Relaxed crystal structures

ScTiO (P3m1), relaxed in r2SCAN:
{"group": "P3m1", "cell": {"a": 3.078, "c": 9.952}, "sites": [["Sc", "1a", 0, 0, 0], ["O", "1c", "2/3", "1/3", 0.146], ["Sc", "1b", "1/3", "2/3", 0.2696], ["O", "1a", 0, 0, 0.3941], ["Ti", "1c", "2/3", "1/3", 0.5261], ["Ti", "1b", "1/3", "2/3", 0.753]]}
